Relaxed crystal structures

Ba8Pd3Pt2 (C2/m), relaxed in r2SCAN:
{"group": "C2/m", "cell": {"a": 15.848, "b": 9.188, "c": 7.935, "beta": 109.54}, "sites": [["Ba", "4i", 0.1187, 0, 0.7395], ["Ba", "4i", 0.3751, 0, 0.2808], ["Ba", "8j", 0.128, 0.2375, 0.2679], ["Pd", "2a", 0, 0, 0], ["Pd", "4h", 0, 0.2526, 0.5], ["Pt", "4i", 0.2529, 0, 0.5143]]}

PdPtBe2 (P4/mmm), relaxed in r2SCAN:
{"group": "P4/mmm", "cell": {"a": 2.786, "c": 5.793}, "sites": [["Pd", "1a", 0, 0, 0], ["Pt", "1b", 0, 0, 0.5], ["Be", "2h", 0.5, 0.5, 0.2512]]}

PdPtCd2 (P4/mmm), relaxed in r2SCAN:
{"group": "P4/mmm", "cell": {"a": 3.007, "c": 7.497}, "sites": [["Pd", "1a", 0, 0, 0], ["Pt", "1b", 0, 0, 0.5], ["Cd", "2h", 0.5, 0.5, 0.248]]}

Li2PdPt (P-6m2), relaxed in r2SCAN:
{"group": "P-6m2", "cell": {"a": 2.753, "c": 8.311}, "sites": [["Pd", "1a", 0, 0, 0], ["Pt", "1b", 0, 0, 0.5], ["Li", "2h", "1/3", "2/3", 0.2497]]}

Li4Pd3Pt (P-6m2), relaxed in r2SCAN:
{"group": "P-6m2", "cell": {"a": 2.76, "c": 16.565}, "sites": [["Pt", "1a", 0, 0, 0], ["Pd", "1b", 0, 0, 0.5], ["Pd", "2g", 0, 0, 0.2506], ["Li", "2h", "1/3", "2/3", 0.1256], ["Li", "2h", "1/3", "2/3", 0.3753]]}

Pd3PtZn4 (I4/mmm), relaxed in r2SCAN:
{"group": "I4/mmm", "cell": {"a": 5.752, "c": 6.759}, "sites": [["Pt", "2a", 0, 0, 0], ["Pd", "2b", 0, 0, 0.5], ["Pd", "4c", 0, 0.5, 0], ["Zn", "8f", 0.25, 0.25, 0.25]]}

Li4PdPt (P6/mmm), relaxed in PBEsol:
{"group": "P6/mmm", "cell": {"a": 4.166, "c": 5.318}, "sites": [["Pd", "1a", 0, 0, 0], ["Pt", "1b", 0, 0, 0.5], ["Li", "4h", "1/3", "2/3", 0.2551]]}

Li5Pd4Pt (P-6m2), relaxed in r2SCAN:
{"group": "P-6m2", "cell": {"a": 2.761, "c": 20.708}, "sites": [["Pt", "1a", 0, 0, 0], ["Pd", "2g", 0, 0, 0.2006], ["Pd", "2g", 0, 0, 0.4001], ["Li", "2h", "1/3", "2/3", 0.1005], ["Li", "2h", "1/3", "2/3", 0.3003], ["Li", "1d", "1/3", "2/3", 0.5]]}

Li5Pd4Pt (R-3m), relaxed in r2SCAN:
{"group": "R-3m", "cell": {"a": 2.76, "c": 62.213}, "sites": [["Pt", "3a", 0, 0, 0], ["Pd", "6c", 0, 0, 0.1999], ["Pd", "6c", 0, 0, 0.4002], ["Li", "6c", 0, 0, 0.1002], ["Li", "6c", 0, 0, 0.2998], ["Li", "3b", 0, 0, 0.5]]}

Li5Pd4Pt (P4/m), relaxed in r2SCAN:
{"group": "P4/m", "cell": {"a": 6.604, "c": 2.948}, "sites": [["Pt", "1a", 0, 0, 0], ["Pd", "4j", 0.3991, 0.2015, 0], ["Li", "1d", 0.5, 0.5, 0.5], ["Li", "4k", 0.0986, 0.2987, 0.5]]}
